Relaxed crystal structures

Sm2CoGa3 (Pmm2), relaxed in r2SCAN+rVV10:
{"group": "Pmm2", "cell": {"a": 3.73, "b": 4.329, "c": 7.57}, "sites": [["Sm", "1a", 0, 0, 0], ["Sm", "1b", 0, 0.5, 0.4688], ["Co", "1c", 0.5, 0, 0.3137], ["Ga", "1c", 0.5, 0, 0.6409], ["Ga", "1d", 0.5, 0.5, 0.1559], ["Ga", "1d", 0.5, 0.5, 0.8184]]}

SmCoGa4 (Cmcm), relaxed in r2SCAN+rVV10:
{"group": "Cmcm", "cell": {"a": 4.079, "b": 15.564, "c": 6.402}, "sites": [["Sm", "4c", 0, 0.3834, 0.25], ["Co", "4c", 0, 0.723, 0.25], ["Ga", "4a", 0, 0, 0], ["Ga", "4c", 0, 0.5758, 0.25], ["Ga", "8f", 0, 0.1901, 0.0521]]}
